Relaxed structures from a DFT study of TiCl4 adsorbed on bare monoclinic WO3(001)

They can include metastable forms and reference structures, such as a clean host or a free molecule. Learned potentials proposed many of the starting structures, and made any amorphous part.

A slab (Cl4O96TiW32), relaxed in r2SCAN+rVV10 with the first 64 atoms held:
133
Lattice="10.4162 0 0 -0.0416 10.4161 0 0 0 37" pbc="T T F"
O 4.424 1.112 5
O 9.318 1.441 5.007
O 9.612 6.32 5
O 4.089 6.649 5.007
W 4.149 1.048 6.661
W 9.277 1.123 6.662
O 8.126 4.812 6.746
O 2.88 4.854 6.699
W 4.048 6.331 6.662
W 9.336 6.256 6.661
O 2.897 10.02 6.746
O 8.067 10.062 6.699
O 2.665 2.281 6.782
O 5.561 5.127 6.781
O 7.852 7.489 6.782
O 0.332 10.335 6.781
O 7.856 2.3 7.171
O 0.109 2.528 7.24
O 5.28 2.561 7.194
O 0.368 5.108 7.168
O 2.628 7.508 7.171
O 5.297 7.737 7.24
O 0.051 7.769 7.194
O 5.555 10.316 7.168
W 1.564 3.659 7.407
W 6.673 3.763 7.408
W 6.751 8.867 7.407
W 1.444 8.971 7.408
O 9.296 0.739 8.964
O 3.805 1.02 8.976
O 4.067 5.947 8.964
O 8.992 6.228 8.976
O 1.916 3.687 9.095
O 6.723 4.072 9.104
O 7.103 8.895 9.095
O 1.494 9.28 9.104
W 4.215 0.994 10.665
W 9.344 1.102 10.664
O 0.459 2.131 10.727
O 5.624 2.179 10.667
O 8.207 2.538 10.728
O 0.05 4.708 10.725
W 9.402 6.202 10.665
W 4.115 6.31 10.664
O 5.646 7.339 10.727
O 0.395 7.387 10.667
O 2.978 7.746 10.728
O 5.237 9.916 10.725
O 3.039 2.491 11.233
O 5.211 4.751 11.222
O 2.626 5.152 11.223
O 8.226 7.699 11.233
O -0.018 9.959 11.222
O 7.813 10.36 11.223
W 1.601 3.622 11.293
W 6.707 3.693 11.293
O 7.883 5.107 11.284
W 6.788 8.83 11.293
W 1.478 8.902 11.293
O 2.654 10.315 11.284
O 4.554 1.029 12.857
O 9.432 1.367 12.868
O 9.741 6.237 12.857
O 4.203 6.575 12.868
O 6.735 3.247 12.974
O 1.207 3.589 12.988
O 1.508 8.46 12.981
O 6.395 8.787 12.986
W 9.457 0.919 14.549
O 8.258 9.915 14.543
W 4.162 0.977 14.551
O 2.725 2.12 14.606
O 3.074 4.723 14.573
O 8.33 4.657 14.591
O 5.752 5.091 14.6
W 4.247 6.129 14.556
W 9.346 6.173 14.558
O 7.921 7.327 14.642
O 3.098 9.874 14.592
O 0.514 10.298 14.606
O 7.957 2.081 15.112
O 5.288 2.501 15.127
O 0.501 5.121 15.115
O 2.738 7.306 15.127
O 0.075 7.701 15.128
W 1.588 8.721 15.149
O 5.692 10.338 15.086
O 0.123 2.444 15.166
W 6.815 3.513 15.173
W 1.545 3.602 15.166
O 5.321 7.659 15.174
W 6.737 8.824 15.18
O 9.424 0.552 16.716
O 3.897 0.878 16.729
O 4.279 5.781 16.748
O 1.963 3.529 16.85
O 9.055 6.078 16.758
O 6.879 3.922 16.86
O 7.128 8.832 16.871
O 1.636 9.156 16.856
W 9.415 0.904 18.408
W 4.287 0.955 18.412
W 4.211 6.123 18.449
W 9.474 6.14 18.441
O 0.476 7.301 18.398
O 3.086 7.594 18.438
O 5.696 2.106 18.505
O 8.326 2.367 18.575
O 0.174 4.645 18.599
O 0.496 1.99 18.688
O 5.685 7.27 18.683
O 5.369 9.927 18.753
O 2.776 5 18.952
O 8.333 7.562 19.007
W 1.637 8.799 18.969
O 0.135 9.884 19.029
O 3.153 2.314 19.062
W 1.638 3.494 19.133
O 5.365 4.709 19.072
O 2.829 10.193 19.098
O 8.011 10.241 19.105
W 6.863 3.596 19.155
O 8.072 4.995 19.151
W 6.845 8.706 19.203
O 1.664 8.229 20.625
O 6.854 3.159 20.786
O 1.397 3.513 20.802
O 6.625 8.649 20.871
Cl 10.137 6.229 21.291
Cl 3.915 6.559 21.302
Ti 1.774 6.876 22.129
Cl 1.911 5.186 23.516
Cl 1.647 8.497 23.571

A slab (Cl4O96TiW32), relaxed in r2SCAN+rVV10 with the first 64 atoms held:
133
Lattice="10.4162 0 0 -0.0416 10.4161 0 0 0 37" pbc="T T F"
O 4.424 1.112 5
O 9.318 1.441 5.007
O 9.612 6.32 5
O 4.089 6.649 5.007
W 4.149 1.048 6.661
W 9.277 1.123 6.662
O 8.126 4.812 6.746
O 2.88 4.854 6.699
W 4.048 6.331 6.662
W 9.336 6.256 6.661
O 2.897 10.02 6.746
O 8.067 10.062 6.699
O 2.665 2.281 6.782
O 5.561 5.127 6.781
O 7.852 7.489 6.782
O 0.332 10.335 6.781
O 7.856 2.3 7.171
O 0.109 2.528 7.24
O 5.28 2.561 7.194
O 0.368 5.108 7.168
O 2.628 7.508 7.171
O 5.297 7.737 7.24
O 0.051 7.769 7.194
O 5.555 10.316 7.168
W 1.564 3.659 7.407
W 6.673 3.763 7.408
W 6.751 8.867 7.407
W 1.444 8.971 7.408
O 9.296 0.739 8.964
O 3.805 1.02 8.976
O 4.067 5.947 8.964
O 8.992 6.228 8.976
O 1.916 3.687 9.095
O 6.723 4.072 9.104
O 7.103 8.895 9.095
O 1.494 9.28 9.104
W 4.215 0.994 10.665
W 9.344 1.102 10.664
O 0.459 2.131 10.727
O 5.624 2.179 10.667
O 8.207 2.538 10.728
O 0.05 4.708 10.725
W 9.402 6.202 10.665
W 4.115 6.31 10.664
O 5.646 7.339 10.727
O 0.395 7.387 10.667
O 2.978 7.746 10.728
O 5.237 9.916 10.725
O 3.039 2.491 11.233
O 5.211 4.751 11.222
O 2.626 5.152 11.223
O 8.226 7.699 11.233
O -0.018 9.959 11.222
O 7.813 10.36 11.223
W 1.601 3.622 11.293
W 6.707 3.693 11.293
O 7.883 5.107 11.284
W 6.788 8.83 11.293
W 1.478 8.902 11.293
O 2.654 10.315 11.284
O 4.554 1.029 12.857
O 9.432 1.367 12.868
O 9.741 6.237 12.857
O 4.203 6.575 12.868
O 6.73 3.259 12.976
O 1.197 3.59 12.986
O 1.511 8.465 12.977
O 6.389 8.797 12.992
O 3.061 4.719 14.536
W 9.337 6.189 14.549
O 8.259 9.917 14.534
W 9.452 0.927 14.55
W 4.15 0.999 14.557
O 2.717 2.131 14.593
O 8.319 4.662 14.601
W 4.216 6.131 14.558
O 7.9 7.325 14.598
O 3.095 9.888 14.643
O 0.51 10.301 14.616
O 5.733 5.096 14.653
O 7.956 2.081 15.09
O 5.292 2.499 15.112
O 0.49 5.126 15.117
O 2.733 7.305 15.107
O 0.054 7.698 15.1
W 6.726 8.827 15.147
O 5.689 10.332 15.116
O 0.129 2.447 15.184
W 6.818 3.522 15.181
W 1.538 3.618 15.174
O 5.322 7.662 15.189
W 1.572 8.73 15.167
O 9.419 0.584 16.72
O 9.029 6.105 16.728
O 3.876 0.99 16.754
O 4.156 5.774 16.752
O 7.202 8.8 16.844
O 1.991 3.592 16.851
O 6.9 3.865 16.881
O 1.57 9.086 16.866
W 4.243 0.876 18.446
W 9.506 0.925 18.413
W 4.253 6.135 18.446
W 9.413 6.05 18.412
O 5.357 9.86 18.436
O 5.708 7.263 18.452
O 0.525 2.044 18.566
O 5.684 2.064 18.633
O 0.176 4.666 18.572
O 0.385 7.273 18.649
O 3.051 7.569 18.589
O 8.341 2.347 18.735
O 5.374 4.704 19.02
O 8.294 7.544 19.044
W 6.894 8.739 18.971
O 2.769 10.185 19.003
O 7.965 10.24 19.031
O 3.143 2.337 19.093
O 2.8 5.033 19.094
W 1.594 8.717 19.137
O 0.088 9.924 19.083
W 1.716 3.526 19.161
W 6.827 3.505 19.198
O 8.058 4.988 19.153
O 6.361 8.71 20.638
O 1.317 3.48 20.8
O 1.656 8.443 20.8
O 6.794 3.234 20.86
Cl 4.667 0.488 21.324
Cl 4.4 6.725 21.298
Ti 5.012 8.784 22.153
Cl 6.649 8.691 23.58
Cl 3.331 8.866 23.554

A slab (Cl4O96TiW32), relaxed in r2SCAN+rVV10 with the first 64 atoms held:
133
Lattice="10.4162 0 0 -0.0416 10.4161 0 0 0 37" pbc="T T F"
O 4.424 1.112 5
O 9.318 1.441 5.007
O 9.612 6.32 5
O 4.089 6.649 5.007
W 4.149 1.048 6.661
W 9.277 1.123 6.662
O 8.126 4.812 6.746
O 2.88 4.854 6.699
W 4.048 6.331 6.662
W 9.336 6.256 6.661
O 2.897 10.02 6.746
O 8.067 10.062 6.699
O 2.665 2.281 6.782
O 5.561 5.127 6.781
O 7.852 7.489 6.782
O 0.332 10.335 6.781
O 7.856 2.3 7.171
O 0.109 2.528 7.24
O 5.28 2.561 7.194
O 0.368 5.108 7.168
O 2.628 7.508 7.171
O 5.297 7.737 7.24
O 0.051 7.769 7.194
O 5.555 10.316 7.168
W 1.564 3.659 7.407
W 6.673 3.763 7.408
W 6.751 8.867 7.407
W 1.444 8.971 7.408
O 9.296 0.739 8.964
O 3.805 1.02 8.976
O 4.067 5.947 8.964
O 8.992 6.228 8.976
O 1.916 3.687 9.095
O 6.723 4.072 9.104
O 7.103 8.895 9.095
O 1.494 9.28 9.104
W 4.215 0.994 10.665
W 9.344 1.102 10.664
O 0.459 2.131 10.727
O 5.624 2.179 10.667
O 8.207 2.538 10.728
O 0.05 4.708 10.725
W 9.402 6.202 10.665
W 4.115 6.31 10.664
O 5.646 7.339 10.727
O 0.395 7.387 10.667
O 2.978 7.746 10.728
O 5.237 9.916 10.725
O 3.039 2.491 11.233
O 5.211 4.751 11.222
O 2.626 5.152 11.223
O 8.226 7.699 11.233
O -0.018 9.959 11.222
O 7.813 10.36 11.223
W 1.601 3.622 11.293
W 6.707 3.693 11.293
O 7.883 5.107 11.284
W 6.788 8.83 11.293
W 1.478 8.902 11.293
O 2.654 10.315 11.284
O 4.554 1.029 12.857
O 9.432 1.367 12.868
O 9.741 6.237 12.857
O 4.203 6.575 12.868
O 6.732 3.256 12.976
O 1.208 3.588 12.987
O 1.503 8.472 12.983
O 6.394 8.789 12.988
W 4.237 6.126 14.549
W 9.456 0.925 14.552
W 4.158 0.986 14.551
O 2.718 2.123 14.62
O 3.078 4.709 14.56
O 8.329 4.668 14.609
O 5.752 5.094 14.626
W 9.348 6.183 14.561
O 7.921 7.336 14.648
O 3.097 9.878 14.605
O 8.258 9.921 14.555
O 0.513 10.3 14.656
O 7.955 2.085 15.086
O 5.285 2.502 15.123
O 0.506 5.134 15.105
O 2.732 7.286 15.085
O 0.074 7.708 15.14
O 5.681 10.342 15.088
O 0.123 2.456 15.168
W 6.814 3.515 15.178
W 1.543 3.613 15.18
O 5.313 7.656 15.174
W 1.596 8.719 15.165
W 6.725 8.827 15.175
O 9.395 0.622 16.722
O 4.213 5.775 16.738
O 3.875 0.914 16.753
O 9.07 6.086 16.769
O 1.947 3.58 16.869
O 6.884 3.872 16.876
O 7.092 8.842 16.871
O 1.726 9.07 16.88
W 9.482 0.843 18.431
W 4.217 0.983 18.444
W 4.277 6.027 18.444
O 0.494 7.271 18.439
W 9.422 6.185 18.467
O 5.677 2.075 18.59
O 0.489 2.008 18.708
O 8.345 2.353 18.7
O 0.146 4.662 18.668
O 5.664 7.246 18.68
O 3.118 7.54 18.743
O 5.31 9.914 18.77
O 8.3 7.606 18.939
O 0.132 9.832 18.856
O 5.36 4.665 19.041
W 1.685 8.713 19.041
O 3.113 2.34 19.067
O 2.796 5.021 19.075
O 8.027 5.007 19.127
O 2.795 10.193 19.136
O 7.974 10.252 19.077
W 6.937 3.511 19.186
W 1.585 3.554 19.19
W 6.791 8.766 19.182
O 1.385 8.416 20.732
O 6.862 3.203 20.842
O 1.352 3.514 20.857
O 6.621 8.657 20.856
Cl 9.889 6.31 21.235
Cl 9.881 10.336 21.858
Ti 0.087 8.256 22.365
Cl 1.847 8.16 23.643
Cl 8.953 7.907 23.876
